Relaxed structures: Cmcm Ta3N5(110) on I41/a CaWO4(001)

1 cell of Ta3N5(110) on 2 of CaWO4(001), with [1-10] along [100]; the film is strained by +1.7% and −4.6% in the plane and +2.0% along its normal. The learned potential PET-MAD placed the film on the substrate, for up to three pairs of terminations. DFT then relaxed up to 6 Å on each side of the interface, with the rest of the substrate held and the rest of the film rigid, and the same atoms of each slab alone.

The strained slab of Cmcm Ta3N5(110) alone (70 N and 42 Ta atoms), relaxed in r2SCAN+rVV10:
112
Lattice="5.2217 0 0 0 10.4434 0 0 0 38.4" pbc="T T F"
N 3.547 0.702 6.983
N 3.548 7.484 6.983
N 2.858 4.093 7.326
Ta 2.744 9.315 7.49
Ta 2.216 2.137 7.676
Ta 2.216 6.049 7.674
N 1.221 0.187 7.878
N 1.221 7.997 7.876
N 0.344 2.706 8.207
N 0.344 5.48 8.207
Ta 4.855 0.867 8.559
Ta 4.855 7.319 8.557
Ta 4.278 4.093 8.813
N 3.806 9.314 9.048
N 3.106 2.236 9.303
N 3.106 5.951 9.301
N 4.98 0.704 10.646
N 4.98 7.481 10.648
N 4.296 4.095 10.908
Ta 3.944 9.315 11.074
Ta 3.36 2.092 11.309
Ta 3.363 6.094 11.306
N 2.563 0.237 11.657
N 2.564 7.951 11.657
N 1.69 2.72 12.018
N 1.691 5.469 12.018
Ta 0.876 0.839 12.346
Ta 0.881 7.345 12.345
Ta 0.317 4.095 12.559
N 5.185 9.316 12.681
N 4.494 2.263 12.946
N 4.49 5.923 12.946
N 1.052 0.701 14.359
N 1.045 7.485 14.363
N 0.354 4.095 14.627
Ta 0.001 9.317 14.752
Ta 4.657 2.121 14.966
Ta 4.663 6.063 14.961
N 3.865 0.247 15.326
N 3.863 7.942 15.321
N 2.982 2.72 15.68
N 2.984 5.469 15.678
Ta 2.184 0.839 16.041
Ta 2.188 7.345 16.04
Ta 1.624 4.095 16.254
N 1.271 9.316 16.376
N 0.58 2.263 16.641
N 0.576 5.923 16.641
N 2.36 0.701 18.054
N 2.353 7.485 18.058
N 1.661 4.095 18.322
Ta 1.309 9.317 18.447
Ta 0.743 2.121 18.661
Ta 0.749 6.063 18.656
N 5.173 0.247 19.021
N 5.17 7.942 19.016
N 4.289 2.72 19.375
N 4.291 5.469 19.373
Ta 3.491 0.839 19.736
Ta 3.496 7.345 19.735
Ta 2.932 4.095 19.949
N 2.578 9.316 20.071
N 1.887 2.263 20.336
N 1.883 5.923 20.336
N 3.667 0.701 21.749
N 3.66 7.485 21.753
N 2.969 4.095 22.017
Ta 2.616 9.317 22.142
Ta 2.05 2.121 22.356
Ta 2.056 6.063 22.351
N 1.258 0.247 22.716
N 1.256 7.942 22.711
N 0.375 2.72 23.07
N 0.377 5.469 23.068
Ta 4.799 0.839 23.431
Ta 4.803 7.345 23.43
Ta 4.239 4.095 23.644
N 3.886 9.316 23.766
N 3.195 2.263 24.031
N 3.19 5.923 24.031
N 4.975 0.701 25.444
N 4.968 7.485 25.448
N 4.276 4.095 25.712
Ta 3.924 9.317 25.837
Ta 3.364 6.063 26.046
Ta 3.358 2.121 26.051
N 2.566 0.247 26.411
N 2.564 7.942 26.406
N 1.674 2.728 26.71
N 1.676 5.459 26.707
Ta 0.873 0.856 27.091
Ta 0.878 7.322 27.09
Ta 0.301 4.094 27.307
N 5.176 9.317 27.473
N 4.5 2.26 27.737
N 4.497 5.928 27.738
N 1.148 0.71 29.088
N 1.15 7.477 29.085
N 0.439 4.093 29.346
Ta 5.19 9.315 29.582
Ta 4.633 2.113 29.848
Ta 4.633 6.072 29.846
N 3.914 0.257 30.177
N 3.913 7.93 30.171
N 3.055 2.78 30.557
N 3.058 5.403 30.561
Ta 2.033 0.821 30.713
Ta 2.034 7.37 30.712
Ta 1.538 4.093 30.888
N 1.426 9.315 31.097
N 0.722 2.26 31.401
N 0.727 5.928 31.398
